Relaxed structures from a DFT study of the etch step (*C)3Si(OH) + HF(g) + H2O(g) → (*C)2SiF(OH) + *CH + H2O(g) (HF breaking the Si-C back bond, with H2O as the proton's relay) on 4H-SiC(0001), with one OH on each top Si atom

They can include metastable forms, forms that only their symmetry keeps from distorting, and reference structures, such as a clean host or a free molecule. Many lattices were held, and may come from another functional. Learned potentials proposed many of the starting structures, and made any amorphous part.

A slab (48 C, 1 F, 27 H, 13 O and 48 Si atoms), relaxed in r2SCAN+rVV10 with the first 36 atoms held:
137
Lattice="10.6518 0 0 -5.3259 9.2248 0 0 0 27.5" pbc="T T F"
H 0 0 6
H 5.326 0 6
H 2.663 1.538 6
H 7.989 1.538 6
H 0 3.075 6
H 5.326 3.075 6
H -2.663 4.613 6
H 2.663 4.613 6
H 0 6.15 6
H 5.326 6.15 6
H -2.663 7.688 6
H 2.663 7.688 6
C 0 0 7.098
C 5.326 0 7.098
C 2.663 1.537 7.098
C 7.989 1.537 7.098
C 0 3.075 7.098
C 5.326 3.075 7.098
C -2.663 4.612 7.098
C 2.663 4.612 7.098
C 0 6.15 7.098
C 5.326 6.15 7.098
C -2.663 7.687 7.098
C 2.663 7.687 7.098
Si 3.551 0 7.729
Si 8.877 0 7.729
Si 0.888 1.537 7.729
Si 6.214 1.537 7.729
Si -1.775 3.075 7.729
Si 3.551 3.075 7.729
Si 0.888 4.612 7.729
Si 6.213 4.612 7.729
Si -1.775 6.15 7.729
Si 3.551 6.15 7.729
Si -4.438 7.687 7.729
Si 0.888 7.687 7.729
C 3.551 0.002 9.614
C 8.876 -0.001 9.616
C 0.886 1.537 9.616
C 6.214 1.537 9.613
C -1.774 3.076 9.616
C 3.55 3.077 9.615
C 0.888 4.611 9.616
C 6.215 4.612 9.615
C -1.774 6.151 9.616
C 3.551 6.151 9.616
C -4.438 7.687 9.613
C 0.888 7.685 9.616
Si 5.327 0 10.24
Si 2.662 1.54 10.242
Si 7.989 1.538 10.243
Si 0 3.074 10.247
Si 5.327 3.075 10.241
Si -2.661 4.613 10.245
Si 2.663 4.615 10.246
Si 0.001 6.147 10.247
Si 5.327 6.15 10.243
Si -2.663 7.689 10.241
Si 2.662 7.686 10.247
Si 5.325 9.223 10.243
C 2.662 1.542 12.123
C 7.99 1.54 12.124
C 0.002 3.072 12.132
C 5.327 3.073 12.12
C -2.659 4.615 12.127
C 2.663 4.618 12.129
C 0 6.144 12.133
C 5.328 6.148 12.123
C -2.664 7.692 12.121
C 2.662 7.687 12.132
C 0.002 9.224 12.119
C 5.324 9.219 12.125
Si -0.888 7.687 12.75
Si 1.773 0.005 12.755
Si 7.103 0.005 12.759
Si 4.439 1.535 12.751
Si 9.764 1.531 12.761
Si 1.779 3.082 12.763
Si 7.101 3.08 12.757
Si -0.888 4.606 12.774
Si 4.441 4.61 12.757
Si -3.548 6.153 12.758
Si 1.773 6.152 12.774
Si 4.438 7.68 12.764
C 1.777 0.014 14.646
C 4.443 1.529 14.638
C 9.769 1.52 14.65
C 7.105 3.087 14.644
C 4.449 4.606 14.639
C -3.54 6.161 14.647
C -0.884 7.688 14.632
C 7.108 0.013 14.65
C 1.788 3.088 14.656
C -0.881 4.596 14.68
C 1.774 6.156 14.679
C 4.439 7.671 14.658
Si -2.651 7.706 15.238
Si 0.013 9.223 15.246
Si 2.68 1.548 15.252
Si 7.999 1.557 15.257
Si 0.021 3.046 15.264
Si 5.336 3.065 15.253
Si -2.664 4.623 15.281
Si 2.682 4.617 15.277
Si 5.338 6.139 15.261
Si -0.005 6.154 15.265
Si 2.67 7.704 15.271
Si 5.336 9.205 15.266
O 2.797 1.583 16.904
O 8.112 1.649 16.901
O 0.18 2.932 16.899
O 5.416 3.005 16.903
O 2.72 4.593 16.93
O 7.859 4.779 16.906
O 5.318 6.125 16.914
O -0.056 6.245 16.924
O -2.499 7.772 16.892
O 2.777 7.767 16.918
O -5.193 9.128 16.912
O 0.128 9.205 16.897
H -0.901 6.616 17.237
H 1.968 1.877 17.318
H 7.289 1.91 17.343
H 4.594 2.678 17.303
H 3.375 5.211 17.297
H 6.02 5.559 17.284
H -3.317 8.035 17.345
H 1.973 8.101 17.346
H 4.669 8.757 17.34
H -0.725 9.109 17.346
H -0.603 2.647 17.401
H -2.305 4.259 17.579
H 0.534 5.404 18.299
H 1.329 4.194 18.695
F -1.47 3.663 18.937
H -0.565 4.124 19.049
O 0.667 4.796 19.064

A slab (48 C, 1 F, 25 H, 12 O and 48 Si atoms), relaxed in r2SCAN+rVV10 with the first 36 atoms held:
134
Lattice="10.6518 0 0 -5.3259 9.2248 0 0 0 27.5" pbc="T T F"
H 0 0 6
H 5.326 0 6
H 2.663 1.538 6
H 7.989 1.538 6
H 0 3.075 6
H 5.326 3.075 6
H -2.663 4.613 6
H 2.663 4.613 6
H 0 6.15 6
H 5.326 6.15 6
H -2.663 7.688 6
H 2.663 7.688 6
C 0 0 7.098
C 5.326 0 7.098
C 2.663 1.537 7.098
C 7.989 1.537 7.098
C 0 3.075 7.098
C 5.326 3.075 7.098
C -2.663 4.612 7.098
C 2.663 4.612 7.098
C 0 6.15 7.098
C 5.326 6.15 7.098
C -2.663 7.687 7.098
C 2.663 7.687 7.098
Si 3.551 0 7.729
Si 8.877 0 7.729
Si 0.888 1.537 7.729
Si 6.214 1.537 7.729
Si -1.775 3.075 7.729
Si 3.551 3.075 7.729
Si 0.888 4.612 7.729
Si 6.213 4.612 7.729
Si -1.775 6.15 7.729
Si 3.551 6.15 7.729
Si -4.438 7.687 7.729
Si 0.888 7.687 7.729
C 8.873 0.012 9.617
C 0.891 1.531 9.599
C 6.21 1.539 9.62
C -1.778 3.08 9.62
C 3.555 3.073 9.617
C 0.891 4.612 9.607
C 6.216 4.613 9.629
C -1.779 6.147 9.62
C 3.557 6.153 9.619
C 0.891 7.692 9.599
C 6.21 7.685 9.621
C -1.78 9.214 9.619
Si -0.003 0.004 10.239
Si 2.661 1.533 10.233
Si 0.006 3.064 10.221
Si 2.667 4.613 10.237
Si 0.006 6.159 10.219
Si 2.663 7.696 10.233
Si -0.003 9.219 10.237
Si 7.981 1.551 10.257
Si 5.33 3.076 10.261
Si -2.664 4.614 10.272
Si 5.332 6.149 10.265
Si -2.672 7.675 10.261
C 10.645 0.007 12.117
C 2.658 1.528 12.106
C 0.019 3.052 12.083
C 2.666 4.615 12.114
C 0.017 6.169 12.078
C 2.66 7.705 12.105
C -0.007 9.213 12.113
C 7.972 1.562 12.154
C 5.33 3.076 12.157
C -2.641 4.614 12.183
C 5.334 6.147 12.164
C -2.681 7.667 12.16
Si 4.425 1.517 12.736
Si 1.784 3.072 12.735
Si -0.811 4.61 12.683
Si 1.784 6.164 12.73
Si 4.425 7.702 12.746
Si 7.089 0.012 12.755
Si 9.754 1.544 12.757
Si 7.098 3.104 12.845
Si 4.429 4.612 12.78
Si -0.897 7.674 12.755
Si -3.563 9.22 12.756
Si 7.103 6.124 12.86
C -0.666 4.604 14.52
C 7.064 0.027 14.64
C 4.382 1.469 14.608
C 1.792 3.068 14.621
C 1.793 6.178 14.601
C -0.917 7.653 14.645
C 4.383 7.734 14.616
C -3.586 9.216 14.639
C 9.732 1.551 14.652
H -1.737 4.624 14.652
C 4.411 4.606 14.676
C 7.02 3.088 14.796
C 7.038 6.137 14.828
Si 2.628 1.518 15.224
Si 0.041 3.045 15.233
Si 2.633 4.629 15.247
Si 0.043 6.161 15.239
Si 2.627 7.721 15.242
Si -0.027 9.188 15.242
Si 10.624 0.004 15.259
Si 7.964 1.546 15.301
Si 5.198 2.989 15.258
Si 5.197 6.221 15.298
Si -2.681 7.696 15.312
Si 7.418 4.596 15.884
F -1.874 4.52 16.728
O 2.685 1.588 16.885
O 8.103 1.553 16.946
O 5.063 2.746 16.904
O 0.2 2.952 16.88
O 2.565 4.626 16.893
O 0.063 6.244 16.875
O 4.922 6.47 16.904
O 2.617 7.748 16.89
O 0.07 9.127 16.894
O -5.245 9.181 16.905
O -2.558 7.849 16.952
H 4.212 2.329 17.175
H 1.741 7.988 17.236
H 1.908 2.053 17.252
H -0.586 2.607 17.33
O 6.515 4.631 17.254
H 0.334 5.431 17.322
H 2.964 5.425 17.276
H -3.301 8.35 17.329
H 4.798 8.536 17.302
H -0.696 8.68 17.299
H 7.291 1.366 17.434
H 5.892 3.869 17.421
H 5.506 5.869 17.416
